Relaxed point defects in AgLiBaGeS4 (P-421m)

Each is one defect in a periodic cell, named by the atoms that it adds and removes. Nearby atoms may have rearranged, and its site needn't be the most stable one. Unless it was free, the lattice is the bulk crystal's, which may come from another functional.

One S vacancy (Ag6Ba6Ge6Li6S23, charge +2), loosely relaxed in r2SCAN+rVV10:
47
Lattice="-6.7167 6.7167 0 -6.7167 0 -8.0607 -6.7167 -6.7167 8.0607" pbc="T T T"
S -12.142 4.634 -7.21
Ge -13.422 3.371 -5.892
S -8.017 -2.042 -4.682
S -12.107 2.074 -4.689
Li -13.416 0.034 -4.052
Li -10.052 -3.342 -4.041
Li -6.716 -0.044 -3.964
Li -10.125 3.36 -3.937
S -11.382 -1.279 -3.431
S -11.36 5.456 -3.393
S -15.463 1.312 -3.323
S -8.747 1.311 -3.296
Ge -10.114 -0.032 -2.143
Ge -3.349 0.014 -2.139
Ba -13.361 3.428 -1.986
Ba -6.688 3.366 -1.858
S -15.484 -1.3 -0.809
S -8.9 -1.32 -0.783
S -11.38 1.19 -0.763
S -4.625 1.246 -0.8
S -18.091 1.269 -0.805
S -8.799 5.446 -0.842
Ag -9.927 -3.504 -0.484
Ag -13.563 0.173 -0.426
Ag -3.411 3.336 -0.023
Ag -6.74 6.656 -0.015
Ag -6.75 -0.008 0.128
Ag -10.066 3.352 0.092
S -14.657 -4.584 0.732
S -5.44 -2.088 0.789
S -14.719 2.099 0.835
S -7.991 2.082 0.862
Ba -16.771 -0.004 1.943
Ba -10.091 -0.017 1.98
Ba -3.361 -0.016 1.954
Ge -6.71 -3.344 2.111
Ge -13.787 -3.699 2.472
S -12.105 2.08 3.336
S -12.083 -4.613 3.362
S -14.712 -2.023 3.405
S -8.001 -2.034 3.352
Li -9.981 -3.292 4.125
Li -13.356 0.085 4.156
S -8.763 -5.411 4.675
S -11.36 -1.302 4.738
Ge -10.051 0.005 5.941
Ba -6.674 -3.325 5.984

One S vacancy (Ag6Ba6Ge6Li6S23), relaxed in r2SCAN+rVV10:
47
Lattice="-6.7167 6.7167 0 -6.7167 0 -8.0607 -6.7167 -6.7167 8.0607" pbc="T T T"
Ag -6.843 0.062 -7.89
S -12.209 4.668 -7.29
Ge -13.457 3.401 -5.949
S -8.019 -2.024 -4.688
S -12.135 2.093 -4.738
Li -6.715 0.176 -4.162
Li -10.095 3.417 -4.078
Li -16.773 3.371 -4.04
S -11.393 -1.322 -3.398
S -15.451 1.313 -3.372
S -11.459 5.518 -3.394
S -8.833 1.292 -3.252
Ge -10.134 -0.075 -2.085
Ge -3.406 0.03 -2.125
Ba -6.731 3.394 -2.053
Ba -13.346 3.342 -1.981
S -8.867 -1.376 -0.758
S -15.486 -1.222 -0.789
S -18.079 1.302 -0.798
S -4.683 1.293 -0.807
S -8.87 5.432 -0.835
S -11.491 1.027 -0.696
Ag -9.781 -3.6 -0.298
Ag -16.795 -3.331 0.008
Ag -6.744 -0.013 0.075
Ag -10.141 3.251 0.056
Ag -13.171 -0.706 0.422
S -14.671 -4.481 0.827
S -5.44 -2.111 0.826
S -14.503 1.865 0.81
S -8.02 2.086 0.825
Ge -13.357 -2.887 1.894
Ba -3.333 0.055 1.949
Ba -10.068 -0.062 2.009
Ba -16.834 0.064 1.985
Ge -6.694 -3.431 2.121
S -12.084 -4.36 3.117
S -8.019 -2.114 3.326
S -14.82 -2.01 3.406
S -12.093 2.053 3.401
Li -13.506 0.015 4.037
Li -6.704 -0.012 4.001
Li -10.089 -3.33 4.059
S -8.82 -5.365 4.729
S -11.355 -1.253 4.729
Ge -10.04 0.044 5.951
Ba -6.755 -3.373 6.069

One S vacancy (Ag6Ba6Ge6Li6S23, charge -2), loosely relaxed in r2SCAN+rVV10:
47
Lattice="-6.7167 6.7167 0 -6.7167 0 -8.0607 -6.7167 -6.7167 8.0607" pbc="T T T"
Ag -6.697 0.049 -7.788
S -12.171 4.615 -7.294
S -8.028 2.046 -7.164
Ge -13.446 3.363 -5.952
S -12.14 2.061 -4.72
S -14.752 4.65 -4.698
Li -6.694 0.032 -4.123
Li -10.075 3.38 -4.106
Li -13.506 0.01 -3.943
Li -16.787 3.299 -3.912
S -11.415 -1.299 -3.335
S -15.521 1.259 -3.313
S -8.794 1.273 -3.34
S -11.424 5.397 -3.337
Ba -6.666 3.429 -2.178
Ge -10.088 -0.025 -2.126
Ge -3.384 0 -2.137
Ba -13.455 3.3 -1.981
Ba -13.498 -3.438 -1.856
S -8.804 5.435 -0.854
S -8.833 -1.284 -0.773
S -4.64 1.3 -0.834
S -11.314 1.24 -0.74
S -11.373 -5.259 -0.608
S -15.207 -1.261 -0.525
Ag -9.985 -3.353 -0.242
Ag -10.094 3.41 -0.056
Ag -13.22 -0.071 0.022
Ag -6.684 0.045 0.058
Ag -16.7 -3.261 0.217
S -5.468 -2.073 0.82
S -7.998 2.11 0.785
S -14.652 2.09 0.867
Ge -13.168 -3.12 1.903
Ba -3.339 0.014 1.941
Ba -16.778 0.019 1.967
Ba -10.063 0.015 2.03
Ge -6.717 -3.336 2.179
S -12.152 -4.716 3.326
S -14.834 -2.133 3.28
S -8.028 -2.057 3.421
S -12.121 2.103 3.405
Li -13.533 -0.09 3.846
Li -10.186 -3.399 3.927
S -11.551 -1.383 4.214
S -8.783 -5.422 4.702
Ge -10.194 -0.203 6.032

One S vacancy (Ag6Ba6Ge6Li6S23, charge -1, atomic moments summing to 0.6 μB), relaxed in r2SCAN+rVV10:
47
Lattice="-6.7167 6.7167 0 -6.7167 0 -8.0607 -6.7167 -6.7167 8.0607" pbc="T T T"
Ag -6.82 0.048 -7.86
S -12.199 4.66 -7.296
Ge -13.456 3.399 -5.956
S -8.019 -2.016 -4.701
S -12.13 2.096 -4.743
Li -6.704 0.158 -4.133
Li -10.079 3.413 -4.084
Li -10.059 -3.338 -4.026
S -11.404 -1.306 -3.391
S -15.459 1.331 -3.403
S -11.447 5.484 -3.382
S -8.832 1.298 -3.286
Ge -10.134 -0.048 -2.09
Ge -3.399 0.018 -2.126
Ba -6.716 3.413 -2.087
Ba -13.477 -3.376 -1.952
Ba -13.382 3.327 -1.984
S -11.379 -5.363 -0.755
S -8.865 -1.349 -0.759
S -4.673 1.307 -0.822
S -8.877 5.411 -0.832
S -15.404 -1.192 -0.728
S -11.481 1.069 -0.702
Ag -9.82 -3.551 -0.257
Ag -16.762 -3.276 -0.027
Ag -6.74 -0.002 0.044
Ag -10.158 3.256 0.017
Ag -13.149 -0.686 0.481
S -14.719 -4.552 0.825
S -5.452 -2.094 0.829
S -14.533 1.925 0.814
S -8.014 2.105 0.8
Ge -13.296 -2.997 1.897
Ba -3.338 0.057 1.939
Ba -10.067 -0.028 2.016
Ba -16.808 0.054 1.974
Ge -6.707 -3.404 2.136
S -12.104 -4.502 3.258
S -8.034 -2.1 3.352
S -14.808 -2.05 3.366
S -12.099 2.08 3.411
Li -13.493 -0.01 3.943
Li -6.726 -0.004 4.014
Li -10.117 -3.362 4.061
S -11.399 -1.261 4.624
S -8.791 -5.395 4.727
Ge -10.063 0.023 5.952

One S vacancy (Ag6Ba6Ge6Li6S23, charge +1, atomic moments summing to 0.6 μB), relaxed in r2SCAN+rVV10:
47
Lattice="-6.7167 6.7167 0 -6.7167 0 -8.0607 -6.7167 -6.7167 8.0607" pbc="T T T"
Ag -6.788 -0.023 -7.954
Ag -10.092 3.295 -7.957
S -12.16 4.62 -7.244
Ge -13.431 3.362 -5.911
S -8.016 -2.046 -4.69
S -12.112 2.075 -4.695
Li -6.698 0.032 -4.068
Li -10.052 3.373 -4.042
S -11.399 -1.298 -3.404
S -11.366 5.449 -3.392
S -15.463 1.311 -3.337
S -8.778 1.278 -3.294
Ge -10.117 -0.042 -2.13
Ge -3.363 0.002 -2.117
Ba -13.429 -3.364 -2.004
Ba -6.709 3.344 -1.962
Ba -13.362 3.43 -1.988
S -15.498 -1.294 -0.792
S -8.913 -1.338 -0.761
S -4.655 1.237 -0.793
S -18.087 1.257 -0.785
S -8.816 5.416 -0.83
S -11.395 1.173 -0.745
Ag -9.966 -3.502 -0.426
Ag -13.557 0.127 -0.379
Ag -6.753 -0.017 0.13
Ag -10.087 3.339 0.077
S -14.646 -4.569 0.797
S -5.447 -2.093 0.828
S -14.713 2.097 0.84
S -8.01 2.068 0.858
Ba -16.772 0.005 1.986
Ba -10.109 -0.044 1.995
Ba -3.34 0.009 1.965
Ge -6.721 -3.357 2.141
Ge -13.36 -3.264 2.091
S -12.083 -4.599 3.332
S -8.025 -2.061 3.382
S -14.697 -2.026 3.372
S -12.126 2.056 3.362
Li -6.706 0.015 4.008
Li -10.068 3.368 4.011
Li -10.047 -3.368 4.098
Li -13.432 0.018 4.122
S -8.763 -5.411 4.734
S -11.353 -1.296 4.745
Ge -10.047 0.013 5.951
